Relaxed point defects in Ge2Li4MgSe7 (Cc)

Each is one defect in a periodic cell, named by the atoms that it adds and removes. Nearby atoms may have rearranged, and its site needn't be the most stable one. Unless it was free, the lattice is the bulk crystal's, which may come from another functional.

Se in place of one Ge atom (Ge7Li16Mg4Se29, charge +1, atomic moments summing to 0.6 μB), loosely relaxed in r2SCAN+rVV10:
56
Lattice="-8.902 3.5113 -0.0121 0.8182 0 -10.6289 -8.902 -10.5339 -0.0121" pbc="T T T"
Se -5.038 -4.525 -10.409
Se -13.691 -7.887 -10.221
Ge -13.332 -5.615 -10.042
Ge -4.328 -2.356 -10.004
Se -9.858 -2.254 -9.877
Se -9.985 -9.255 -9.562
Mg -0.71 -1.276 -9.232
Mg -9.346 -4.64 -9.095
Se -6.222 -1.134 -9.059
Se -6.369 -8.116 -9.031
Li -5.595 -5.756 -8.305
Li -5.753 1.346 -8.283
Se -11.783 -5.133 -8.175
Se -2.779 -2.355 -8.218
Li -10.836 -1.182 -7.794
Li -11.144 -7.885 -7.626
Se -7.834 2.303 -7.333
Se -7.648 -4.74 -7.165
Se -12.473 -2.981 -6.966
Li -16.056 -5.871 -6.858
Li -6.948 -2.339 -6.834
Se -3.986 1.166 -6.549
Li -3.226 -1.156 -6.085
Se -9.138 -8.007 -6.005
Se -8.963 -1.036 -6.029
Li -12.293 -5.045 -5.618
Ge -8.462 1.174 -5.39
Ge -8.464 -5.892 -5.253
Se -14.394 -6.075 -5.005
Se -5.151 -2.409 -5.038
Se -4.55 -4.654 -4.872
Ge -13.692 -8.26 -4.688
Se -1.401 -1.296 -4.375
Se -10.273 -4.802 -4.229
Mg -9.781 -2.298 -3.977
Mg -9.965 -9.306 -3.949
Se -6.676 1.079 -3.734
Se -6.772 -6.022 -3.616
Se -11.962 -1.309 -3.05
Se -12.113 -8.405 -2.938
Li -15.142 -4.918 -2.935
Li -5.957 -1.298 -2.899
Li -11.497 -6.041 -2.258
Li -2.392 -2.439 -2.294
Se -8.082 -2.253 -2.048
Se -8.323 -9.393 -1.927
Li -7.637 -4.694 -1.564
Li -7.322 2.363 -1.458
Se -13.335 -4.547 -1.275
Se -4.249 -1.127 -1.13
Li -12.785 -2.171 -0.737
Se -9.337 1.053 -0.632
Li -3.776 1.298 -0.621
Se -9.597 -6.029 -0.537
Ge -8.797 -1.162 -0.104
Ge -9 -8.23 -0.015

Li in place of one Se atom (Ge8Li17Mg4Se27, charge +1), relaxed in r2SCAN+rVV10:
56
Lattice="-8.902 3.5113 -0.0121 0.8182 0 -10.6289 -8.902 -10.5339 -0.0121" pbc="T T T"
Ge -8.025 -1.237 -10.561
Se -13.826 -8.031 -10.321
Mg -10.163 -4.772 -10.181
Se -4.907 -4.517 -10.096
Ge -13.253 -5.831 -9.946
Ge -4.299 -2.273 -9.933
Se -9.884 -9.248 -9.715
Se -9.847 -2.321 -9.445
Mg -0.549 -1.213 -9.208
Se -6.27 -8.136 -9.06
Se -6.232 -1.133 -8.953
Se -11.584 -5.657 -8.231
Se -2.746 -1.967 -8.181
Li -5.568 1.309 -8.212
Li -5.855 -5.684 -8.078
Li -10.813 -8.037 -7.579
Li -11.181 -0.807 -7.598
Se -7.699 2.248 -7.327
Li -15.965 -5.901 -6.851
Li -10.455 -3.424 -6.947
Li -7.036 -2.32 -6.782
Se -12.866 -2.45 -6.476
Se -3.813 1.128 -6.487
Se -8.866 -7.917 -5.979
Li -12.41 -4.919 -5.899
Se -9.069 -1.015 -5.919
Li -3.404 -1.261 -5.843
Ge -8.036 -5.647 -5.722
Ge -8.42 1.203 -5.366
Se -14.308 -6.1 -4.96
Se -5.338 -2.617 -5
Ge -13.578 -8.284 -4.674
Se -10.107 -4.641 -4.723
Ge -4.678 -4.802 -4.531
Se -1.33 -1.232 -4.349
Mg -9.805 -9.213 -3.995
Mg -9.846 -2.262 -3.807
Se -6.612 1.025 -3.754
Se -6.59 -5.917 -3.653
Se -11.996 -8.399 -2.92
Li -14.916 -4.813 -2.923
Li -6.145 -1.442 -2.928
Se -11.979 -1.347 -2.813
Li -11.254 -5.995 -2.718
Li -2.465 -2.454 -2.314
Se -8.093 -9.428 -2.013
Se -8.214 -2.456 -1.828
Li -7.424 2.236 -1.544
Li -7.224 -4.738 -1.436
Se -4.381 -1.153 -1.189
Se -13.092 -4.645 -1.125
Se -9.295 -6.085 -0.875
Li -3.793 1.251 -0.654
Se -9.432 0.925 -0.598
Li -12.693 -2.154 -0.526
Ge -8.854 -8.28 -0.135

Li in place of one Se atom (Ge8Li17Mg4Se27, charge +3), loosely relaxed in r2SCAN+rVV10:
56
Lattice="-8.902 3.5113 -0.0121 0.8182 0 -10.6289 -8.902 -10.5339 -0.0121" pbc="T T T"
Se -13.825 -8.089 -10.305
Ge -13.203 -5.898 -9.985
Ge -4.199 -1.564 -9.863
Se -10.007 -9.252 -9.638
Se -9.843 -2.2 -9.545
Se -6.261 -8.189 -9.122
Mg -9.389 -4.719 -9.093
Mg -0.508 -1.187 -9.133
Se -6.309 -1.219 -8.985
Se -11.648 -5.533 -8.256
Se -2.758 -2.057 -8.189
Li -5.639 1.333 -8.16
Li -5.652 -6.091 -7.815
Li -11.044 -7.913 -7.61
Li -10.892 -0.929 -7.563
Se -7.694 2.381 -7.283
Se -7.607 -4.688 -7.241
Li -15.95 -5.809 -6.862
Li -6.98 -2.348 -6.64
Se -3.838 1.102 -6.49
Se -12.638 -2.271 -6.345
Se -9.01 -7.98 -6.005
Se -8.917 -0.896 -5.968
Li -12.129 -4.705 -5.891
Li -3.416 -1.248 -5.831
Ge -8.364 -5.847 -5.356
Ge -8.4 1.304 -5.337
Se -14.11 -5.971 -5.229
Ge -13.566 -8.164 -4.755
Se -5.331 -2.453 -4.838
Ge -4.668 -4.639 -4.531
Se -10.135 -4.707 -4.283
Se -1.385 -1.243 -4.347
Mg -9.978 -9.256 -3.998
Mg -9.979 -2.088 -3.982
Se -6.555 -6.001 -3.711
Se -6.616 1.314 -3.719
Li -14.959 -5.094 -3.176
Li -6.268 -1.109 -2.971
Se -12.048 -8.277 -2.946
Se -12.048 -1.245 -2.75
Li -8.325 -4.653 -2.416
Li -11.328 -5.963 -2.296
Li -2.356 -2.421 -2.285
Se -8.241 -9.24 -2.009
Se -8.223 -2.224 -1.984
Li -7.426 2.448 -1.521
Se -13.383 -4.697 -1.271
Se -4.387 -1.078 -1.305
Li -6.728 -6.935 -1.04
Li -12.203 -2.642 -0.757
Li -3.781 1.362 -0.728
Se -9.391 1.092 -0.586
Se -9.321 -5.982 -0.514
Ge -8.922 -1.126 -0.07
Ge -9 -8.279 -0.022

Li in place of one Se atom (Ge8Li17Mg4Se27, charge -1), relaxed in r2SCAN+rVV10:
56
Lattice="-8.902 3.5113 -0.0121 0.8182 0 -10.6289 -8.902 -10.5339 -0.0121" pbc="T T T"
Ge -8.184 -1.115 -10.557
Li -6.775 -4.203 -10.365
Se -13.778 -8.148 -10.342
Ge -4.382 -2.645 -10.118
Ge -13.156 -5.979 -9.878
Se -10.22 -2.015 -9.772
Se -9.869 -9.246 -9.718
Mg -9.953 -4.607 -9.562
Mg -0.729 -1.255 -9.176
Se -15.103 -4.731 -9.074
Se -6.315 -1.181 -9.059
Li -5.653 1.185 -8.257
Se -2.893 -2.128 -8.211
Se -11.676 -5.756 -8.073
Se -7.905 -4.547 -7.982
Li -5.991 -6.047 -7.754
Li -10.793 -8.082 -7.549
Li -11.078 -0.942 -7.48
Se -7.734 2.281 -7.371
Li -7.057 -2.448 -6.952
Li -15.909 -5.922 -6.794
Se -3.871 1.118 -6.504
Se -12.943 -2.357 -6.288
Se -8.819 -7.919 -6.01
Se -8.967 -0.982 -5.955
Li -3.513 -1.334 -5.892
Li -12.225 -4.711 -5.823
Ge -7.974 -5.608 -5.565
Ge -8.416 1.228 -5.395
Se -14.183 -6.011 -4.941
Se -5.519 -2.578 -4.929
Ge -13.546 -8.233 -4.686
Se -10.093 -4.684 -4.455
Se -1.338 -1.16 -4.43
Ge -4.698 -4.686 -4.34
Mg -9.738 -9.18 -4.035
Mg -9.787 -2.223 -3.872
Se -6.612 1.144 -3.741
Se -11.939 -8.41 -2.948
Se -6.169 -5.803 -2.855
Li -6.085 -1.329 -2.851
Se -11.759 -1.057 -2.865
Li -14.73 -4.785 -2.797
Li -8.398 -4.841 -2.625
Li -11.272 -6.027 -2.517
Li -2.375 -2.209 -2.281
Se -8.043 -9.314 -2.016
Se -8.181 -2.397 -1.768
Li -7.378 2.349 -1.54
Li -13.066 -2.168 -1.056
Se -4.333 -1.139 -1.139
Se -12.931 -4.772 -0.96
Se -9.358 -6.039 -0.677
Li -3.734 1.215 -0.69
Se -9.369 1.105 -0.595
Ge -8.812 -8.262 -0.081

Li in place of one Se atom (Ge8Li17Mg4Se27, charge -3), loosely relaxed in r2SCAN+rVV10:
56
Lattice="-8.902 3.5113 -0.0121 0.8182 0 -10.6289 -8.902 -10.5339 -0.0121" pbc="T T T"
Se -13.869 -8.17 -10.341
Ge -8.405 -1.221 -10.318
Li -6.789 -3.563 -10.197
Ge -13.168 -5.999 -9.977
Ge -4.259 -2.604 -9.975
Se -9.82 -9.257 -9.714
Mg -10.042 -4.4 -9.358
Se -11.447 -2.293 -9.437
Se -15.031 -4.603 -9.153
Mg -0.585 -1.25 -9.222
Se -6.138 -1.161 -9.014
Li -5.065 -5.655 -8.541
Se -11.68 -5.948 -8.154
Li -5.592 1.136 -8.232
Se -2.701 -2.052 -8.13
Se -7.804 -4.534 -8.048
Li -10.757 -8.204 -7.562
Li -11.127 -0.931 -7.399
Se -7.649 2.298 -7.335
Li -6.958 -2.419 -6.967
Li -15.843 -5.842 -6.882
Se -3.833 1.054 -6.46
Se -12.984 -2.324 -6.232
Se -8.803 -7.948 -6.01
Li -12.137 -4.682 -5.973
Li -3.493 -1.389 -5.852
Se -8.951 -0.999 -5.945
Ge -7.885 -5.61 -5.636
Ge -8.392 1.215 -5.396
Se -14.1 -6.007 -5.037
Se -5.495 -2.58 -4.858
Ge -13.53 -8.234 -4.692
Se -10.037 -4.687 -4.516
Se -1.316 -1.209 -4.388
Ge -4.741 -4.726 -4.269
Mg -9.775 -9.207 -4.063
Mg -9.787 -2.232 -3.823
Se -6.598 1.173 -3.73
Se -11.947 -8.451 -2.941
Se -6.296 -5.873 -2.901
Li -14.868 -4.844 -2.942
Se -11.822 -1.172 -2.765
Li -6.095 -1.36 -2.749
Li -11.201 -6.084 -2.598
Li -8.412 -4.725 -2.529
Li -2.33 -2.308 -2.192
Se -8.13 -9.275 -2.022
Se -8.206 -2.348 -1.791
Li -7.459 2.378 -1.536
Se -13.059 -5.011 -1.233
Li -13.226 -2.476 -1.072
Se -4.263 -1.16 -1.111
Se -9.502 -5.961 -0.639
Se -9.336 1.073 -0.587
Li -3.759 1.21 -0.632
Ge -8.828 -8.139 -0.087

Li in place of one Se atom (Ge8Li17Mg4Se27, charge +2, atomic moments summing to 0.6 μB), loosely relaxed in r2SCAN+rVV10:
56
Lattice="-8.902 3.5113 -0.0121 0.8182 0 -10.6289 -8.902 -10.5339 -0.0121" pbc="T T T"
Ge -8.199 -8.268 -10.627
Ge -8.014 -1.142 -10.605
Se -13.876 -8.032 -10.326
Ge -4.236 -2.191 -10.051
Ge -13.228 -5.861 -9.981
Se -9.995 -9.27 -9.607
Se -9.862 -2.174 -9.56
Mg -0.578 -1.262 -9.154
Se -6.272 -8.139 -9.099
Mg -9.451 -4.671 -9.108
Se -6.213 -1.159 -9.017
Se -11.661 -5.576 -8.248
Se -2.774 -2.065 -8.183
Li -5.578 1.282 -8.19
Li -5.71 -5.956 -7.917
Li -11.035 -7.943 -7.596
Li -10.883 -0.855 -7.528
Se -7.683 2.329 -7.324
Se -7.682 -4.655 -7.243
Li -15.964 -5.846 -6.864
Li -6.972 -2.28 -6.79
Se -12.693 -2.285 -6.442
Se -3.821 1.097 -6.443
Se -9.015 -7.972 -5.977
Li -12.149 -4.676 -5.899
Se -8.917 -0.92 -5.925
Li -3.405 -1.3 -5.849
Ge -8.385 1.288 -5.354
Ge -8.377 -5.826 -5.345
Se -14.122 -5.977 -5.211
Se -5.38 -2.479 -4.906
Ge -13.566 -8.17 -4.714
Ge -4.655 -4.639 -4.609
Se -10.142 -4.669 -4.27
Se -1.359 -1.24 -4.344
Mg -10.011 -9.251 -3.977
Mg -9.83 -2.065 -3.857
Se -6.55 -5.984 -3.725
Se -6.607 1.28 -3.715
Li -14.947 -5.06 -3.16
Se -12.056 -8.246 -2.89
Li -6.062 -1.156 -2.906
Se -12.027 -1.265 -2.827
Li -8.326 -4.638 -2.41
Li -11.359 -5.912 -2.294
Li -2.408 -2.409 -2.293
Se -8.243 -9.207 -1.999
Se -8.099 -2.233 -1.914
Li -7.487 2.436 -1.539
Se -4.241 -1.018 -1.25
Se -13.386 -4.605 -1.234
Li -6.772 -6.924 -1.05
Li -12.321 -2.457 -0.712
Se -9.403 1.038 -0.599
Li -3.817 1.363 -0.647
Se -9.343 -5.967 -0.506

Li in place of one Se atom (Ge8Li17Mg4Se27, charge -2, atomic moments summing to 0.6 μB), relaxed in r2SCAN+rVV10:
56
Lattice="-8.902 3.5113 -0.0121 0.8182 0 -10.6289 -8.902 -10.5339 -0.0121" pbc="T T T"
Ge -8.283 -1.113 -10.495
Li -6.827 -4 -10.387
Se -13.829 -8.163 -10.329
Ge -4.332 -2.656 -10.042
Ge -13.168 -6.002 -9.882
Se -9.886 -9.211 -9.723
Se -10.497 -2.069 -9.7
Mg -10.009 -4.572 -9.553
Mg -0.674 -1.215 -9.199
Se -15.092 -4.701 -9.077
Se -6.21 -1.24 -9.013
Se -2.792 -2.112 -8.178
Li -5.638 1.111 -8.246
Se -11.682 -5.81 -8.077
Li -5.849 -5.897 -7.957
Se -7.925 -4.574 -7.969
Li -10.798 -8.118 -7.55
Li -11.089 -0.959 -7.47
Se -7.692 2.277 -7.359
Li -7.042 -2.456 -6.959
Li -15.89 -5.904 -6.81
Se -3.862 1.1 -6.481
Se -12.954 -2.361 -6.286
Se -8.833 -7.956 -6.015
Se -8.957 -0.992 -5.958
Li -12.219 -4.714 -5.854
Li -3.495 -1.355 -5.893
Ge -7.957 -5.643 -5.595
Ge -8.41 1.22 -5.395
Se -14.172 -6.016 -4.95
Se -5.495 -2.585 -4.931
Ge -13.544 -8.24 -4.674
Se -10.095 -4.71 -4.49
Se -1.333 -1.173 -4.423
Ge -4.693 -4.697 -4.324
Mg -9.749 -9.194 -4.027
Mg -9.769 -2.251 -3.868
Se -6.609 1.142 -3.73
Se -11.942 -8.416 -2.929
Se -11.748 -1.079 -2.861
Se -6.163 -5.82 -2.849
Li -14.736 -4.788 -2.817
Li -6.101 -1.37 -2.828
Li -8.367 -4.796 -2.658
Li -11.226 -6.032 -2.524
Li -2.367 -2.216 -2.247
Se -8.049 -9.257 -2.025
Se -8.192 -2.41 -1.816
Li -7.414 2.397 -1.552
Se -4.342 -1.16 -1.124
Se -12.956 -4.846 -1.002
Li -13.056 -2.216 -1.021
Se -9.346 -5.964 -0.672
Li -3.772 1.197 -0.674
Se -9.373 1.196 -0.616
Ge -8.827 -8.201 -0.081

Li in place of one Ge atom (Ge7Li17Mg4Se28, charge -3), relaxed in r2SCAN+rVV10:
56
Lattice="-8.902 3.5113 -0.0121 0.8182 0 -10.6289 -8.902 -10.5339 -0.0121" pbc="T T T"
Se -13.779 -7.999 -10.359
Se -4.983 -4.553 -10.396
Ge -4.307 -2.38 -10.013
Ge -13.259 -5.746 -9.922
Se -9.903 -2.24 -9.689
Se -9.976 -9.271 -9.488
Mg -9.417 -4.824 -9.403
Se -6.239 -1.171 -9.059
Mg -0.751 -1.104 -9.149
Se -15.089 -4.68 -8.982
Li -5.661 -5.854 -8.294
Se -11.541 -5.611 -8.257
Li -5.658 1.336 -8.334
Se -2.799 -2.318 -8.193
Li -11.02 -8.019 -7.707
Li -10.916 -1.103 -7.611
Se -7.725 -4.715 -7.333
Se -7.777 2.233 -7.313
Li -15.919 -5.87 -6.942
Li -7.017 -2.379 -6.856
Se -12.81 -2.356 -6.476
Se -3.952 1.166 -6.528
Li -12.3 -4.8 -6.055
Se -9.017 -8.003 -6.019
Li -3.439 -1.225 -6.039
Se -8.981 -1.068 -5.923
Ge -8.451 -5.824 -5.395
Ge -8.451 1.165 -5.358
Se -14.224 -6.002 -5.049
Se -5.352 -2.464 -4.998
Ge -13.609 -8.201 -4.676
Ge -4.74 -4.686 -4.654
Se -1.461 -1.321 -4.462
Se -10.331 -4.793 -4.422
Mg -9.811 -9.331 -3.931
Mg -9.97 -2.311 -3.9
Se -6.66 -5.853 -3.72
Se -6.659 1.145 -3.721
Se -12.039 -8.443 -2.945
Li -15.115 -4.963 -2.908
Se -12.061 -1.28 -2.89
Li -6.033 -1.238 -2.932
Li -2.395 -2.421 -2.284
Li -11.3 -6.022 -2.179
Se -8.261 -9.421 -2.075
Se -8.175 -2.145 -2.039
Li -7.58 -4.559 -1.557
Li -7.42 2.465 -1.53
Se -13.274 -4.676 -1.228
Se -4.308 -1.127 -1.161
Se -9.348 -5.913 -0.737
Li -12.732 -2.326 -0.668
Se -9.406 1.089 -0.539
Li -3.676 1.286 -0.477
Li -8.908 -8.231 -0.053
Ge -8.902 -1.139 -0.043

Li in place of one Ge atom (Ge7Li17Mg4Se28, charge -2, atomic moments summing to 0.6 μB), relaxed in r2SCAN+rVV10:
56
Lattice="-8.902 3.5113 -0.0121 0.8182 0 -10.6289 -8.902 -10.5339 -0.0121" pbc="T T T"
Se -13.904 -7.923 -10.426
Se -5.01 -4.582 -10.394
Li -8.11 -8.416 -10.344
Ge -4.322 -2.403 -10.013
Ge -13.231 -5.727 -9.938
Se -9.811 -2.411 -9.731
Se -10.126 -9.358 -9.473
Mg -9.319 -5.03 -9.434
Se -6.224 -1.161 -9.068
Mg -0.798 -1.184 -9.09
Se -15.006 -4.618 -8.924
Li -5.675 1.358 -8.367
Se -11.502 -5.66 -8.29
Li -5.54 -5.803 -8.238
Se -2.826 -2.423 -8.177
Li -11.047 -8.053 -7.652
Li -10.851 -1.202 -7.676
Se -7.67 -4.73 -7.379
Se -7.779 2.272 -7.302
Li -15.869 -5.866 -6.922
Li -7.013 -2.361 -6.865
Se -4.009 1.158 -6.513
Se -12.732 -2.371 -6.438
Se -8.989 -8.006 -6.059
Li -12.287 -4.832 -6.075
Li -3.374 -1.218 -6.024
Se -8.97 -1.01 -5.916
Ge -8.408 -5.826 -5.439
Ge -8.449 1.217 -5.34
Se -14.22 -5.999 -5.014
Se -5.317 -2.442 -5.02
Ge -13.658 -8.218 -4.658
Ge -4.688 -4.652 -4.662
Se -10.29 -4.791 -4.473
Se -1.412 -1.226 -4.374
Mg -9.875 -9.209 -3.967
Mg -9.968 -2.294 -3.925
Se -6.618 -5.833 -3.77
Se -6.724 1.243 -3.638
Se -12.097 -8.467 -2.923
Li -14.989 -4.801 -2.937
Se -12.044 -1.277 -2.875
Li -6.062 -1.222 -2.949
Li -11.397 -6.062 -2.359
Li -2.427 -2.43 -2.275
Se -8.301 -8.898 -2.048
Se -8.168 -2.224 -2.047
Li -7.552 -4.658 -1.596
Li -7.656 2.712 -1.489
Se -13.197 -4.652 -1.217
Se -4.333 -1.156 -1.166
Se -9.368 -6.17 -0.931
Li -12.702 -2.294 -0.636
Se -9.472 1.029 -0.507
Li -3.817 1.262 -0.48
Ge -8.869 -1.194 -0.058

Mg in place of one Se atom (Ge8Li16Mg5Se27, charge +2), loosely relaxed in r2SCAN+rVV10:
56
Lattice="-8.902 3.5113 -0.0121 0.8182 0 -10.6289 -8.902 -10.5339 -0.0121" pbc="T T T"
Se -13.828 -8.122 -10.543
Ge -8.036 -1.377 -10.507
Mg -10.192 -4.91 -10.135
Se -4.999 -4.603 -10.15
Ge -13.268 -5.948 -10.023
Ge -4.286 -2.406 -9.896
Se -9.897 -9.409 -9.762
Se -15.2 -4.806 -9.129
Se -9.518 -2.637 -9.11
Mg -0.563 -1.326 -9.133
Se -6.223 -1.247 -8.875
Li -5.545 1.361 -8.438
Se -11.68 -5.809 -8.286
Li -5.723 -5.973 -8.226
Se -2.72 -2.238 -8.152
Li -10.873 -8.141 -7.692
Li -11.106 -1.127 -7.608
Se -7.681 2.165 -7.273
Mg -7.603 -2.913 -7.037
Li -15.969 -5.912 -6.843
Se -12.923 -2.463 -6.473
Se -3.941 1.018 -6.541
Li -6.178 -0.161 -6.184
Se -8.885 -7.797 -6.126
Li -12.263 -4.844 -5.996
Li -3.422 -1.411 -5.881
Se -9.127 -1.013 -5.839
Ge -8.291 -5.478 -5.645
Ge -8.523 1.231 -5.295
Se -5.636 -2.629 -5.221
Se -14.222 -6.081 -5.035
Ge -13.582 -8.268 -4.706
Ge -4.826 -4.803 -4.641
Se -10.275 -4.738 -4.474
Se -1.388 -1.128 -4.349
Mg -9.727 -9.076 -4.071
Mg -10.082 -2.309 -3.794
Se -6.632 0.997 -3.774
Se -6.71 -5.887 -3.712
Se -12.004 -8.551 -2.992
Li -14.918 -4.809 -2.988
Li -6.274 -1.569 -2.938
Se -12.143 -1.135 -2.913
Li -11.361 -6.144 -2.612
Li -2.482 -2.331 -2.255
Se -8.086 -9.482 -2.084
Se -8.363 -2.53 -1.838
Li -7.588 2.154 -1.566
Li -7.368 -4.791 -1.463
Se -13.073 -4.714 -1.168
Se -4.522 -1.219 -1.16
Se -9.361 -6.223 -0.888
Li -12.923 -2.222 -0.779
Li -3.772 1.144 -0.699
Se -9.512 0.775 -0.504
Ge -8.877 -8.398 -0.173

Mg in place of one Se atom (Ge8Li16Mg5Se27, charge +4), loosely relaxed in r2SCAN+rVV10:
56
Lattice="-8.902 3.5113 -0.0121 0.8182 0 -10.6289 -8.902 -10.5339 -0.0121" pbc="T T T"
Ge -7.946 -8.214 -10.628
Se -14.039 -8.156 -10.291
Mg -7.474 -3.725 -10.08
Ge -4.06 -1.588 -10.027
Se -9.884 -9.167 -9.767
Ge -13.316 -6.045 -9.731
Se -9.758 -2.216 -9.679
Mg -10.211 -4.959 -9.507
Mg -0.422 -1.083 -9.193
Se -6.29 -1.435 -9.149
Se -6.248 -8.203 -8.945
Se -2.679 -2.026 -8.283
Li -5.677 1.222 -8.127
Se -11.846 -5.896 -7.91
Li -5.908 -6.032 -7.69
Li -10.929 -8.188 -7.595
Li -10.818 -0.934 -7.594
Se -8.024 -4.639 -7.502
Se -7.684 2.318 -7.27
Li -15.796 -5.925 -6.703
Li -7.041 -2.462 -6.614
Se -12.655 -2.292 -6.584
Se -3.893 1.085 -6.49
Se -8.948 -8.119 -6.052
Li -3.318 -1.225 -5.879
Se -8.929 -0.977 -5.941
Li -12.335 -4.667 -5.774
Ge -8.411 -5.931 -5.543
Ge -8.377 1.221 -5.324
Se -5.235 -2.484 -4.963
Se -14.189 -6.029 -4.818
Ge -13.553 -8.256 -4.674
Ge -4.633 -4.689 -4.724
Se -10.151 -4.846 -4.348
Se -1.321 -1.253 -4.342
Se -6.525 -6.027 -3.995
Mg -9.932 -2.265 -3.994
Mg -9.776 -9.296 -3.918
Se -6.603 1.147 -3.703
Li -6.138 -1.264 -3.012
Se -11.984 -8.543 -2.919
Se -12.079 -1.452 -2.869
Li -14.64 -4.779 -2.734
Li -8.283 -4.919 -2.598
Li -2.525 -2.535 -2.487
Li -11.316 -6.168 -2.382
Se -8.004 -9.076 -2.009
Se -8.134 -2.38 -1.928
Li -7.413 2.534 -1.691
Se -4.244 -0.838 -1.387
Se -12.976 -4.904 -0.823
Se -9.463 1.174 -0.761
Li -12.592 -2.454 -0.658
Li -12.722 -8.916 -0.612
Se -9.243 -5.892 -0.513
Ge -8.936 -0.967 -0.226

Mg in place of one Se atom (Ge8Li16Mg5Se27, charge -2), loosely relaxed in r2SCAN+rVV10:
56
Lattice="-8.902 3.5113 -0.0121 0.8182 0 -10.6289 -8.902 -10.5339 -0.0121" pbc="T T T"
Se -13.892 -8.149 -10.26
Ge -8.703 -1.109 -10.163
Ge -13.207 -5.971 -9.954
Mg -6.716 -3.08 -10.042
Ge -4.091 -2.535 -9.858
Se -11.002 -2.1 -9.849
Mg -10.041 -4.473 -9.706
Se -9.862 -9.225 -9.623
Mg -0.464 -1.187 -9.18
Se -6.204 -8.153 -9.119
Se -5.788 -1.04 -8.832
Se -11.657 -5.766 -8.197
Li -5.837 -5.724 -8.211
Se -7.905 -4.322 -8.226
Se -2.46 -2.212 -8.082
Li -5.415 1.25 -8.075
Li -10.693 -8.002 -7.494
Li -11.015 -1.102 -7.502
Se -7.562 2.272 -7.292
Li -6.915 -2.332 -6.971
Li -15.822 -5.877 -6.801
Se -13.003 -2.374 -6.438
Se -3.65 1.132 -6.364
Li -3.511 -1.385 -5.972
Se -8.766 -7.985 -5.886
Li -12.147 -4.705 -5.938
Se -8.907 -1.043 -5.941
Ge -7.931 -5.679 -5.501
Ge -8.373 1.182 -5.382
Se -14.067 -6.038 -4.981
Se -5.496 -2.588 -4.885
Ge -13.499 -8.258 -4.603
Se -10.061 -4.736 -4.462
Ge -4.72 -4.742 -4.478
Se -1.338 -1.283 -4.423
Mg -9.87 -9.288 -4.02
Mg -9.803 -2.27 -3.867
Se -6.579 1.107 -3.715
Se -6.37 -5.968 -3.231
Li -14.921 -4.948 -2.917
Se -11.895 -1.238 -2.903
Se -11.97 -8.462 -2.815
Li -6.144 -1.446 -2.697
Li -11.271 -6.086 -2.581
Li -8.357 -4.711 -2.514
Li -2.424 -2.352 -2.289
Se -8.168 -9.413 -1.999
Se -8.352 -2.34 -1.722
Li -7.475 2.235 -1.478
Se -13.102 -4.933 -1.194
Li -13.315 -2.395 -1.178
Se -4.26 -1.186 -1.118
Se -9.454 -6.063 -0.749
Se -9.496 1.072 -0.624
Li -3.807 1.157 -0.542
Ge -8.871 -8.232 -0.104

Mg in place of one Se atom (Ge8Li16Mg5Se27, charge -4), loosely relaxed in r2SCAN+rVV10:
56
Lattice="-8.902 3.5113 -0.0121 0.8182 0 -10.6289 -8.902 -10.5339 -0.0121" pbc="T T T"
Ge -8.049 -1.389 -10.584
Mg -10.344 -4.7 -10.307
Se -5.181 -4.335 -10.167
Se -13.86 -7.951 -10.122
Ge -4.29 -2.171 -9.851
Se -10.03 -9.284 -9.765
Se -10.541 -2.332 -9.547
Ge -13.259 -5.733 -9.446
Mg -0.383 -1.2 -9.244
Se -6.6 -7.942 -9.006
Se -5.985 -0.941 -8.798
Li -5.823 -5.696 -8.202
Se -2.574 -2.055 -8.209
Se -10.316 -5.9 -8.128
Li -5.656 1.454 -8.051
Li -11.145 -0.897 -7.595
Li -10.499 -8.273 -7.436
Mg -10.327 -3.565 -7.195
Se -7.804 2.343 -7.187
Li -6.829 -2.421 -6.98
Li -15.881 -5.899 -6.802
Se -12.878 -2.593 -6.583
Li -12.193 -5.499 -6.431
Se -3.8 1.355 -6.401
Se -9.028 -1.615 -6.329
Li -3.384 -1.122 -5.993
Se -8.748 -8.133 -5.655
Ge -8.138 -5.779 -5.701
Se -5.205 -2.712 -5.159
Ge -8.619 1.059 -5.18
Se -14.084 -5.935 -4.945
Se -10.248 -4.847 -4.69
Ge -4.622 -4.904 -4.587
Ge -13.541 -8.166 -4.492
Se -1.643 -1.103 -4.223
Mg -9.747 -2.415 -4.045
Mg -9.904 -9.277 -3.727
Se -6.544 -5.881 -3.587
Se -6.489 1.259 -3.553
Li -5.931 -1.26 -3.112
Li -15.028 -4.795 -2.909
Se -11.88 -1.449 -2.911
Se -11.971 -8.217 -2.73
Li -11.573 -5.796 -2.687
Se -8.042 -2.188 -2.275
Li -2.358 -2.484 -2.234
Se -8.159 -9.353 -1.845
Li -7.395 -4.447 -1.62
Li -7.379 2.329 -1.339
Se -4.302 -1.2 -1.178
Se -9.435 -5.942 -1.075
Se -13.333 -4.76 -1.046
Li -13.097 -2.255 -0.692
Se -9.355 0.978 -0.618
Li -4.005 1.26 -0.631
Ge -9.05 -8.076 -0.074
